Relaxed crystal structures

Xe (P63/mmc), relaxed in rev-vdW-DF2:
{"group": "P6_3/mmc", "cell": {"a": 4.392, "c": 7.176}, "sites": [["Xe", "2c", "1/3", "2/3", 0.25]]}

ArXe35 (P-6m2), relaxed in rev-vdW-DF2:
{"group": "P-6m2", "cell": {"a": 13.152, "c": 14.313}, "sites": [["Ar", "1a", 0, 0, 0], ["Xe", "1c", "1/3", "2/3", 0], ["Xe", "1e", "2/3", "1/3", 0], ["Xe", "6l", 0.3312, 0.0005, 0], ["Xe", "1b", 0, 0, 0.5], ["Xe", "1d", "1/3", "2/3", 0.5], ["Xe", "1f", "2/3", "1/3", 0.5], ["Xe", "6m", 0.3327, -0.0005, 0.5], ["Xe", "6n", 0.1101, 0.8899, 0.2475], ["Xe", "6n", 0.4445, 0.5555, 0.2497], ["Xe", "6n", 0.7776, 0.2224, 0.2505]]}

HgXe35 (P-6m2), relaxed in rev-vdW-DF2:
{"group": "P-6m2", "cell": {"a": 13.149, "c": 14.311}, "sites": [["Hg", "1a", 0, 0, 0], ["Xe", "1c", "1/3", "2/3", 0], ["Xe", "1e", "2/3", "1/3", 0], ["Xe", "6l", 0.3317, 0.0003, 0], ["Xe", "1b", 0, 0, 0.5], ["Xe", "1d", "1/3", "2/3", 0.5], ["Xe", "1f", "2/3", "1/3", 0.5], ["Xe", "6m", 0.3329, -0.0003, 0.5], ["Xe", "6n", 0.1104, 0.8896, 0.2482], ["Xe", "6n", 0.4445, 0.5555, 0.2497], ["Xe", "6n", 0.7778, 0.2222, 0.2502]]}

KXe34Cl (P-6m2), relaxed in rev-vdW-DF2:
{"group": "P-6m2", "cell": {"a": 12.984, "c": 13.966}, "sites": [["K", "1a", 0, 0, 0], ["Xe", "1c", "1/3", "2/3", 0], ["Xe", "1e", "2/3", "1/3", 0], ["Xe", "6l", 0.3302, 0.0007, 0], ["Xe", "1b", 0, 0, 0.5], ["Cl", "1d", "1/3", "2/3", 0.5], ["Xe", "1f", "2/3", "1/3", 0.5], ["Xe", "6m", 0.3305, -0.0093, 0.5], ["Xe", "6n", 0.1086, 0.8914, 0.2427], ["Xe", "6n", 0.4415, 0.5585, 0.2566], ["Xe", "6n", 0.7779, 0.2221, 0.2528]]}

CsXe34I (P-6m2), relaxed in rev-vdW-DF2:
{"group": "P-6m2", "cell": {"a": 13.058, "c": 14.076}, "sites": [["Cs", "1a", 0, 0, 0], ["Xe", "1c", "1/3", "2/3", 0], ["Xe", "1e", "2/3", "1/3", 0], ["Xe", "6l", 0.3295, 0.0005, 0], ["Xe", "1b", 0, 0, 0.5], ["I", "1d", "1/3", "2/3", 0.5], ["Xe", "1f", "2/3", "1/3", 0.5], ["Xe", "6m", 0.3319, -0.0031, 0.5], ["Xe", "6n", 0.1097, 0.8903, 0.2463], ["Xe", "6n", 0.4438, 0.5562, 0.2508], ["Xe", "6n", 0.7778, 0.2222, 0.2513]]}

PdXe35 (P-6m2), relaxed in rev-vdW-DF2:
{"group": "P-6m2", "cell": {"a": 13.074, "c": 14.203}, "sites": [["Pd", "1a", 0, 0, 0], ["Xe", "1c", "1/3", "2/3", 0], ["Xe", "1e", "2/3", "1/3", 0], ["Xe", "6l", 0.3264, 0.0014, 0], ["Xe", "1b", 0, 0, 0.5], ["Xe", "1d", "1/3", "2/3", 0.5], ["Xe", "1f", "2/3", "1/3", 0.5], ["Xe", "6m", 0.3313, -0.0013, 0.5], ["Xe", "6n", 0.1077, 0.8923, 0.241], ["Xe", "6n", 0.4448, 0.5552, 0.2485], ["Xe", "6n", 0.7778, 0.2222, 0.2507]]}

ArHgXe34 (P-6m2), relaxed in rev-vdW-DF2:
{"group": "P-6m2", "cell": {"a": 13.131, "c": 14.289}, "sites": [["Ar", "1a", 0, 0, 0], ["Xe", "1c", "1/3", "2/3", 0], ["Xe", "1e", "2/3", "1/3", 0], ["Xe", "6l", 0.3316, 0.0004, 0], ["Xe", "1b", 0, 0, 0.5], ["Hg", "1d", "1/3", "2/3", 0.5], ["Xe", "1f", "2/3", "1/3", 0.5], ["Xe", "6m", 0.3324, -0.0023, 0.5], ["Xe", "6n", 0.1101, 0.8899, 0.2472], ["Xe", "6n", 0.4438, 0.5562, 0.2515], ["Xe", "6n", 0.7777, 0.2223, 0.2508]]}

KXe34F (P-6m2), relaxed in rev-vdW-DF2:
{"group": "P-6m2", "cell": {"a": 12.952, "c": 13.92}, "sites": [["K", "1a", 0, 0, 0], ["Xe", "1c", "1/3", "2/3", 0], ["Xe", "1e", "2/3", "1/3", 0], ["Xe", "6l", 0.3312, 0.0006, 0], ["Xe", "1b", 0, 0, 0.5], ["F", "1d", "1/3", "2/3", 0.5], ["Xe", "1f", "2/3", "1/3", 0.5], ["Xe", "6m", 0.33, -0.0115, 0.5], ["Xe", "6n", 0.1086, 0.8914, 0.2421], ["Xe", "6n", 0.4403, 0.5597, 0.2598], ["Xe", "6n", 0.778, 0.222, 0.253]]}
